Relaxed surfaces of TbRu2Si2 (I4/mmm)

Miller indices refer to the conventional cell with roughly a = 4.2 Å, c = 9.6 Å. A slab's termination, or an adsorbate's site, needn't be the most stable one. Unless it was free, the lattice is the bulk crystal's, which may come from another functional.

A (001) slab (8 Ru, 8 Si and 4 Tb atoms), relaxed in RPBE:
20
Lattice="5.9469 0 0 0 5.9469 0 0 0 25.0593" pbc="T T F"
Tb 0 0 8.129
Si 2.973 0 8.976
Si 0 2.973 8.976
Ru 1.509 1.509 10.111
Ru 4.438 1.509 10.111
Ru 1.509 4.438 10.111
Ru 4.438 4.438 10.111
Si 0 0 11.23
Si 2.973 2.973 11.303
Tb 2.973 0 12.53
Tb 0 2.973 12.53
Si 0 0 13.756
Si 2.973 2.973 13.829
Ru 1.465 1.465 14.948
Ru 4.482 1.465 14.948
Ru 1.465 4.482 14.948
Ru 4.482 4.482 14.948
Si 2.973 0 16.084
Si 0 2.973 16.084
Tb 2.973 2.973 16.93

A (001) slab with H added as an adsorbate (1 H, 8 Ru, 8 Si and 4 Tb atoms), relaxed in RPBE with the first 13 atoms held:
21
Lattice="5.9469 0 0 0 5.9469 0 0 0 25.0593" pbc="T T F"
Tb 0 0 6.879
Si 2.973 0 7.726
Si 0 2.973 7.726
Ru 1.509 1.509 8.861
Ru 4.438 1.509 8.861
Ru 1.509 4.438 8.861
Ru 4.438 4.438 8.861
Si 0 0 9.98
Si 2.973 2.973 10.053
Tb 2.973 0 11.28
Tb 0 2.973 11.28
Si 0 0 12.506
Si 2.973 2.973 12.579
Ru 1.474 1.46 13.728
Ru 4.466 1.451 13.689
Ru 1.475 4.487 13.728
Ru 4.466 4.495 13.689
Si 5.937 2.974 14.812
Si 2.966 0 14.872
Tb 3.096 2.973 15.697
H 5.578 2.973 16.377

A (001) slab with H added as an adsorbate (1 H, 8 Ru, 8 Si and 4 Tb atoms), relaxed in RPBE with the first 13 atoms held:
21
Lattice="5.9469 0 0 0 5.9469 0 0 0 25.0593" pbc="T T F"
Tb 0 0 6.879
Si 2.973 0 7.726
Si 0 2.973 7.726
Ru 1.509 1.509 8.861
Ru 4.438 1.509 8.861
Ru 1.509 4.438 8.861
Ru 4.438 4.438 8.861
Si 0 0 9.98
Si 2.973 2.973 10.053
Tb 2.973 0 11.28
Tb 0 2.973 11.28
Si 0 0 12.506
Si 2.973 2.973 12.579
Ru 1.477 1.455 13.711
Ru 4.47 1.455 13.711
Ru 1.477 4.492 13.711
Ru 4.47 4.492 13.711
Si 0 2.973 14.822
Si 2.973 0 14.876
Tb 2.973 2.973 15.685
H 0 2.973 16.404

A (001) slab with OH added as an adsorbate (1 H, 1 O, 8 Ru, 8 Si and 4 Tb atoms), relaxed in RPBE with the first 13 atoms held:
22
Lattice="5.9469 0 0 0 5.9469 0 0 0 25.0593" pbc="T T F"
Tb 0 0 6.879
Si 2.973 0 7.726
Si 0 2.973 7.726
Ru 1.509 1.509 8.861
Ru 4.438 1.509 8.861
Ru 1.509 4.438 8.861
Ru 4.438 4.438 8.861
Si 0 0 9.98
Si 2.973 2.973 10.053
Tb 2.973 0 11.28
Tb 0 2.973 11.28
Si 0 0 12.506
Si 2.973 2.973 12.579
Ru 1.472 1.472 13.667
Ru 4.475 1.472 13.667
Ru 1.472 4.475 13.667
Ru 4.475 4.475 13.667
Si 2.973 0 14.746
Si 0 2.974 14.746
Tb 2.974 2.973 15.973
O 2.979 2.968 18.016
H 2.991 2.956 18.978

A (001) slab with OH added as an adsorbate (1 H, 1 O, 8 Ru, 8 Si and 4 Tb atoms), relaxed in RPBE with the first 13 atoms held:
22
Lattice="5.9469 0 0 0 5.9469 0 0 0 25.0593" pbc="T T F"
Tb 0 0 6.879
Si 2.973 0 7.726
Si 0 2.973 7.726
Ru 1.509 1.509 8.861
Ru 4.438 1.509 8.861
Ru 1.509 4.438 8.861
Ru 4.438 4.438 8.861
Si 0 0 9.98
Si 2.973 2.973 10.053
Tb 2.973 0 11.28
Tb 0 2.973 11.28
Si 0 0 12.506
Si 2.973 2.973 12.579
Ru 4.458 1.448 13.667
Ru 1.478 1.46 13.715
Ru 1.476 4.485 13.723
Ru 4.465 4.487 13.7
Si 0.005 2.966 14.764
Si 2.962 0.006 14.872
Tb 3.146 2.994 15.738
O 5.496 2.804 16.559
H 5.675 1.868 16.771

A (001) slab with H added as an adsorbate (1 H, 16 Ru, 16 Si and 8 Tb atoms), relaxed in RPBE with the first 22 atoms held:
41
Lattice="5.9469 5.9469 0 -5.9469 5.9469 0 0 0 25.0593" pbc="T T F"
Tb 0 0 6.879
Tb 0 5.947 6.879
Si 0 2.973 7.726
Si -2.973 5.947 7.726
Si 2.973 5.947 7.726
Si 0 8.92 7.726
Ru -1.509 1.509 8.861
Ru 1.509 1.509 8.861
Ru -4.438 4.438 8.861
Ru -1.509 4.438 8.861
Ru 1.509 4.438 8.861
Ru 4.438 4.438 8.861
Ru -1.509 7.456 8.861
Ru 1.509 7.456 8.861
Si 0 0 9.98
Si 0 5.947 9.98
Si -2.973 2.973 10.053
Si 2.973 2.973 10.053
Tb 0 2.973 11.28
Tb -2.973 5.947 11.28
Tb 2.973 5.947 11.28
Tb 0 8.92 11.28
Si -5.929 5.94 12.524
Si 0.018 5.955 12.524
Si 2.971 2.974 12.576
Si 2.956 8.921 12.601
Ru -1.463 1.463 13.702
Ru -1.463 4.485 13.702
Ru 1.477 4.486 13.7
Ru 4.469 4.49 13.689
Ru -4.47 7.409 13.701
Ru -1.478 7.404 13.689
Ru -4.476 4.48 13.758
Ru 1.471 7.414 13.758
Si 0.026 2.974 14.828
Si -0.033 8.921 14.842
Si 2.979 5.938 14.858
Si -2.968 5.957 14.858
Tb -2.914 2.974 15.688
Tb -2.886 8.92 15.711
H -0.411 8.921 16.406

A (001) slab with H added as an adsorbate (1 H, 16 Ru, 16 Si and 8 Tb atoms), relaxed in RPBE with the first 22 atoms held:
41
Lattice="5.9469 5.9469 0 -5.9469 5.9469 0 0 0 25.0593" pbc="T T F"
Tb 0 0 6.879
Tb 0 5.947 6.879
Si 0 2.973 7.726
Si -2.973 5.947 7.726
Si 2.973 5.947 7.726
Si 0 8.92 7.726
Ru -1.509 1.509 8.861
Ru 1.509 1.509 8.861
Ru -4.438 4.438 8.861
Ru -1.509 4.438 8.861
Ru 1.509 4.438 8.861
Ru 4.438 4.438 8.861
Ru -1.509 7.456 8.861
Ru 1.509 7.456 8.861
Si 0 0 9.98
Si 0 5.947 9.98
Si -2.973 2.973 10.053
Si 2.973 2.973 10.053
Tb 0 2.973 11.28
Tb -2.973 5.947 11.28
Tb 2.973 5.947 11.28
Tb 0 8.92 11.28
Si 0 0.011 12.523
Si 0 5.936 12.523
Si -2.964 2.973 12.589
Si 2.964 2.973 12.589
Ru -4.477 4.486 13.7
Ru -1.475 4.485 13.726
Ru 1.475 4.485 13.726
Ru 4.477 4.486 13.7
Ru -4.472 7.409 13.726
Ru -1.469 7.408 13.7
Ru 1.469 7.408 13.7
Ru 4.472 7.409 13.726
Si 0 8.92 14.828
Si 0 2.973 14.851
Si -2.973 5.947 14.858
Si 2.973 5.947 14.858
Tb -2.974 2.973 15.693
Tb 2.974 2.973 15.693
H 0 2.973 16.433

A (001) slab with O added as an adsorbate (1 O, 16 Ru, 16 Si and 8 Tb atoms), relaxed in RPBE with the first 22 atoms held:
41
Lattice="5.9469 5.9469 0 -5.9469 5.9469 0 0 0 25.0593" pbc="T T F"
Tb 0 0 6.879
Tb 0 5.947 6.879
Si 0 2.973 7.726
Si -2.973 5.947 7.726
Si 2.973 5.947 7.726
Si 0 8.92 7.726
Ru -1.509 1.509 8.861
Ru 1.509 1.509 8.861
Ru -4.438 4.438 8.861
Ru -1.509 4.438 8.861
Ru 1.509 4.438 8.861
Ru 4.438 4.438 8.861
Ru -1.509 7.456 8.861
Ru 1.509 7.456 8.861
Si 0 0 9.98
Si 0 5.947 9.98
Si -2.973 2.973 10.053
Si 2.973 2.973 10.053
Tb 0 2.973 11.28
Tb -2.973 5.947 11.28
Tb 2.973 5.947 11.28
Tb 0 8.92 11.28
Si -0.011 0.018 12.516
Si 0.011 5.965 12.516
Si -2.973 8.909 12.6
Si 2.973 8.897 12.579
Ru -1.459 4.464 13.633
Ru 1.459 10.411 13.633
Ru -1.468 1.47 13.697
Ru 1.469 4.481 13.701
Ru 4.478 4.481 13.701
Ru -4.473 7.411 13.737
Ru -1.473 7.411 13.737
Ru 1.468 7.417 13.697
Si -0.018 2.975 14.809
Si -2.973 5.904 14.838
Si 2.973 5.972 14.827
Si 0.018 8.922 14.809
Tb 2.973 2.994 15.691
Tb -2.973 3.245 15.861
O -2.973 5.356 16.429

A (001) slab with O added as an adsorbate (1 O, 16 Ru, 16 Si and 8 Tb atoms), relaxed in RPBE with the first 22 atoms held:
41
Lattice="5.9469 5.9469 0 -5.9469 5.9469 0 0 0 25.0593" pbc="T T F"
Tb 0 0 6.879
Tb 0 5.947 6.879
Si 0 2.973 7.726
Si -2.973 5.947 7.726
Si 2.973 5.947 7.726
Si 0 8.92 7.726
Ru -1.509 1.509 8.861
Ru 1.509 1.509 8.861
Ru -4.438 4.438 8.861
Ru -1.509 4.438 8.861
Ru 1.509 4.438 8.861
Ru 4.438 4.438 8.861
Ru -1.509 7.456 8.861
Ru 1.509 7.456 8.861
Si 0 0 9.98
Si 0 5.947 9.98
Si -2.973 2.973 10.053
Si 2.973 2.973 10.053
Tb 0 2.973 11.28
Tb -2.973 5.947 11.28
Tb 2.973 5.947 11.28
Tb 0 8.92 11.28
Si 0.068 5.947 12.525
Si 5.879 5.947 12.525
Si 2.973 3.021 12.591
Si 2.973 8.873 12.591
Ru 1.446 1.495 13.64
Ru -1.446 4.452 13.64
Ru -1.446 7.442 13.64
Ru 1.446 10.399 13.64
Ru -1.472 1.479 13.751
Ru 1.472 4.468 13.751
Ru 1.472 7.426 13.751
Ru -1.472 10.415 13.751
Si -2.973 5.947 14.629
Si 2.974 5.947 14.843
Si 0 2.974 14.869
Si 0 8.92 14.869
Tb -2.974 3.418 15.818
Tb -2.974 8.476 15.818
O -2.973 5.947 16.314

A (001) slab with S added as an adsorbate (16 Ru, 1 S, 16 Si and 8 Tb atoms), relaxed in RPBE with the first 22 atoms held:
41
Lattice="5.9469 5.9469 0 -5.9469 5.9469 0 0 0 25.0593" pbc="T T F"
Tb 0 0 6.879
Tb 0 5.947 6.879
Si 0 2.973 7.726
Si -2.973 5.947 7.726
Si 2.973 5.947 7.726
Si 0 8.92 7.726
Ru -1.509 1.509 8.861
Ru 1.509 1.509 8.861
Ru -4.438 4.438 8.861
Ru -1.509 4.438 8.861
Ru 1.509 4.438 8.861
Ru 4.438 4.438 8.861
Ru -1.509 7.456 8.861
Ru 1.509 7.456 8.861
Si 0 0 9.98
Si 0 5.947 9.98
Si -2.973 2.973 10.053
Si 2.973 2.973 10.053
Tb 0 2.973 11.28
Tb -2.973 5.947 11.28
Tb 2.973 5.947 11.28
Tb 0 8.92 11.28
Si 0.04 5.947 12.516
Si 5.906 5.947 12.516
Si 2.973 2.998 12.594
Si 2.973 8.896 12.594
Ru -1.471 1.472 13.722
Ru 1.455 1.481 13.669
Ru -1.455 4.466 13.669
Ru 1.471 4.475 13.722
Ru 4.476 4.475 13.722
Ru -1.455 7.428 13.669
Ru 1.471 7.419 13.722
Ru 1.455 10.413 13.669
Si -2.974 5.947 14.717
Si 0 2.973 14.829
Si 2.973 5.947 14.841
Si 0 8.92 14.829
Tb -2.973 3.228 15.814
Tb -2.973 8.666 15.814
S -2.974 5.947 16.921
